Relaxed structures from a DFT study of these cases:
- a 2-atom Ru cluster on Si(100)-(2×1), with one Cl on each dimer atom
- a single Ru adatom on Si(100)-(2×1), with one Cl on each dimer atom
- a 3-atom Ru cluster on Si(100)-(2×1), with one Cl on each dimer atom

They can include metastable forms and reference structures, such as a clean host or a free molecule. Learned potentials proposed many of the starting structures, and made any amorphous part.

A slab (Cl8H16Ru3Si56), relaxed in r2SCAN+rVV10 with the first 32 atoms held:
83
Lattice="10.8715 0 0 0 10.8715 0 0 0 29.4" pbc="T T F"
H 0.806 0.807 2.004
H 6.24 0.805 2
H 1.913 1.914 2.004
H 7.35 1.915 2
H 3.524 3.525 2.004
H 8.958 3.523 2
H 4.631 4.632 2.004
H 10.068 4.633 2
H 0.804 6.241 2
H 6.241 6.242 2.004
H 1.914 7.351 2
H 7.349 7.35 2.004
H 3.522 8.959 2
H 8.959 8.96 2.004
H 4.632 10.069 2
H 10.066 10.068 2.004
Si 0 0.001 2.927
Si 5.436 0.001 2.927
Si 2.718 2.719 2.927
Si 8.154 2.719 2.927
Si 0 5.437 2.927
Si 5.436 5.437 2.927
Si 2.718 8.155 2.927
Si 8.154 8.155 2.927
Si 4.077 1.36 4.286
Si 9.513 1.36 4.286
Si 1.359 4.078 4.286
Si 6.795 4.078 4.286
Si 4.077 6.796 4.286
Si 9.513 6.796 4.286
Si 1.359 9.514 4.286
Si 6.795 9.514 4.286
Si 2.736 0.001 5.626
Si 8.127 0.024 5.649
Si 10.849 2.746 5.649
Si 2.704 5.415 5.625
Si 0.001 8.137 5.626
Si 5.458 8.169 5.625
Si 5.449 2.712 5.671
Si 8.161 5.425 5.672
Si 1.374 1.382 6.931
Si 9.491 9.499 6.931
Si 4.074 4.097 6.983
Si 1.244 6.66 6.97
Si 6.776 6.799 6.983
Si 4.213 9.629 6.97
Si 6.81 1.379 7.1
Si 9.494 4.062 7.1
Si 2.87 8.003 7.914
Si 10.842 0.031 8.218
Si 2.72 2.712 8.307
Si 5.301 5.572 8.343
Si 8.161 8.153 8.307
Si 8.133 2.74 8.543
Si 5.533 0.061 8.578
Si 10.812 5.34 8.578
Si 1.421 9.453 9.337
Ru 1.409 7.08 9.434
Ru 3.793 9.464 9.434
Si 9.602 1.271 9.787
Si 4.038 1.435 9.803
Si 1.403 3.952 9.826
Si 6.657 4.216 9.762
Si 9.438 6.835 9.803
Si 6.921 9.47 9.826
Si 3.926 6.947 9.872
Si 0.577 2.082 11.013
Si 4.88 3.296 11.014
Si 3.146 5.016 11.02
Si 7.577 5.993 11.014
Si 5.857 7.727 11.02
Si 8.791 10.296 11.012
Si 2.341 0.366 11.056
Si 10.508 8.532 11.055
Ru 1.834 9.039 11.53
Cl 5.391 2.799 12.949
Cl 8.074 5.482 12.949
Cl 0.081 2.542 12.963
Cl 2.656 5.443 12.986
Cl 5.43 8.217 12.986
Cl 8.332 10.792 12.963
Cl 0.051 8.069 13.114
Cl 2.804 10.822 13.114

A slab (Cl8H16Ru3Si56), relaxed in PBEsol with the first 32 atoms held:
83
Lattice="10.8715 0 0 0 10.8715 0 0 0 29.4" pbc="T T F"
H 0.806 0.807 2.004
H 6.24 0.805 2
H 1.913 1.914 2.004
H 7.35 1.915 2
H 3.524 3.525 2.004
H 8.958 3.523 2
H 4.631 4.632 2.004
H 10.068 4.633 2
H 0.804 6.241 2
H 6.241 6.242 2.004
H 1.914 7.351 2
H 7.349 7.35 2.004
H 3.522 8.959 2
H 8.959 8.96 2.004
H 4.632 10.069 2
H 10.066 10.068 2.004
Si 0 0.001 2.927
Si 5.436 0.001 2.927
Si 2.718 2.719 2.927
Si 8.154 2.719 2.927
Si 0 5.437 2.927
Si 5.436 5.437 2.927
Si 2.718 8.155 2.927
Si 8.154 8.155 2.927
Si 4.077 1.36 4.286
Si 9.513 1.36 4.286
Si 1.359 4.078 4.286
Si 6.795 4.078 4.286
Si 4.077 6.796 4.286
Si 9.513 6.796 4.286
Si 1.359 9.514 4.286
Si 6.795 9.514 4.286
Si 8.141 0.013 5.63
Si 5.449 2.708 5.644
Si 10.859 2.732 5.63
Si 8.165 5.424 5.644
Si 2.666 5.451 5.641
Si 5.423 8.207 5.641
Si 0.043 8.124 5.651
Si 2.749 10.83 5.652
Si 1.387 1.377 6.911
Si 4.057 4.091 6.913
Si 6.784 6.816 6.913
Si 9.495 9.486 6.911
Si 6.823 1.381 7.042
Si 9.489 4.047 7.042
Si 1.381 6.797 7.105
Si 4.071 9.486 7.105
Si 10.865 0.008 8.167
Si 5.198 5.676 8.194
Si 2.725 2.733 8.277
Si 3.453 7.421 8.315
Si 8.142 8.147 8.279
Si 5.59 0.073 8.544
Si 8.088 2.782 8.524
Si 10.797 5.283 8.541
Si 1.49 9.38 9.182
Ru 1.295 7.058 9.474
Ru 3.811 9.585 9.475
Si 9.612 1.26 9.724
Si 4.119 1.491 9.718
Si 6.543 4.327 9.683
Si 9.381 6.751 9.72
Si 1.424 3.971 9.809
Si 6.904 9.447 9.813
Si 3.411 7.466 10.787
Si 2.429 0.342 10.904
Si 0.63 2.024 10.918
Si 10.531 8.438 10.904
Si 8.853 10.24 10.919
Si 4.818 3.4 10.982
Si 7.473 6.049 10.984
Si 3.047 5.095 11.157
Si 5.782 7.822 11.16
Ru 1.832 9.04 11.5
Cl 0.174 2.34 12.906
Cl 5.413 2.863 12.885
Cl 8.015 5.452 12.885
Cl 8.537 10.696 12.907
Cl 0.131 8.06 13.012
Cl 2.808 10.744 13.012
Cl 2.463 4.999 13.15
Cl 5.879 8.404 13.154

A slab (Cl8H16Ru3Si56), relaxed in rev-vdW-DF2 with the first 32 atoms held:
83
Lattice="10.8715 0 0 0 10.8715 0 0 0 29.4" pbc="T T F"
H 0.806 0.807 2.004
H 6.24 0.805 2
H 1.913 1.914 2.004
H 7.35 1.915 2
H 3.524 3.525 2.004
H 8.958 3.523 2
H 4.631 4.632 2.004
H 10.068 4.633 2
H 0.804 6.241 2
H 6.241 6.242 2.004
H 1.914 7.351 2
H 7.349 7.35 2.004
H 3.522 8.959 2
H 8.959 8.96 2.004
H 4.632 10.069 2
H 10.066 10.068 2.004
Si 0 0.001 2.927
Si 5.436 0.001 2.927
Si 2.718 2.719 2.927
Si 8.154 2.719 2.927
Si 0 5.437 2.927
Si 5.436 5.437 2.927
Si 2.718 8.155 2.927
Si 8.154 8.155 2.927
Si 4.077 1.36 4.286
Si 9.513 1.36 4.286
Si 1.359 4.078 4.286
Si 6.795 4.078 4.286
Si 4.077 6.796 4.286
Si 9.513 6.796 4.286
Si 1.359 9.514 4.286
Si 6.795 9.514 4.286
Si 2.733 0.002 5.637
Si 2.704 5.414 5.635
Si 0 8.14 5.637
Si 5.459 8.169 5.635
Si 8.126 0.023 5.658
Si 5.445 2.714 5.682
Si 10.85 2.747 5.658
Si 8.159 5.428 5.682
Si 1.374 1.385 6.953
Si 4.073 4.098 7.007
Si 1.228 6.645 6.983
Si 6.775 6.8 7.007
Si 9.488 9.499 6.953
Si 4.228 9.645 6.983
Si 6.81 1.38 7.115
Si 9.493 4.063 7.115
Si 2.9 7.973 7.899
Si 10.836 0.037 8.246
Si 2.718 2.714 8.341
Si 8.159 8.155 8.341
Si 5.3 5.573 8.376
Si 5.541 0.07 8.616
Si 8.131 2.742 8.566
Si 10.802 5.332 8.616
Si 1.426 9.447 9.34
Ru 1.419 7.07 9.451
Ru 3.803 9.453 9.45
Si 9.595 1.278 9.828
Si 4.032 1.432 9.846
Si 6.66 4.213 9.799
Si 9.441 6.841 9.846
Si 1.403 3.958 9.871
Si 3.926 6.947 9.922
Si 6.915 9.47 9.871
Si 2.329 0.378 11.112
Si 0.564 2.096 11.068
Si 4.885 3.289 11.064
Si 3.148 5.016 11.077
Si 7.584 5.988 11.064
Si 5.857 7.725 11.077
Si 10.495 8.544 11.112
Si 8.777 10.309 11.068
Ru 1.841 9.032 11.552
Cl 0.048 2.574 13.025
Cl 5.418 2.772 13.005
Cl 8.101 5.455 13.005
Cl 8.299 10.825 13.025
Cl 2.655 5.432 13.059
Cl 5.442 8.218 13.059
Cl 0.065 8.055 13.175
Cl 2.818 10.807 13.175
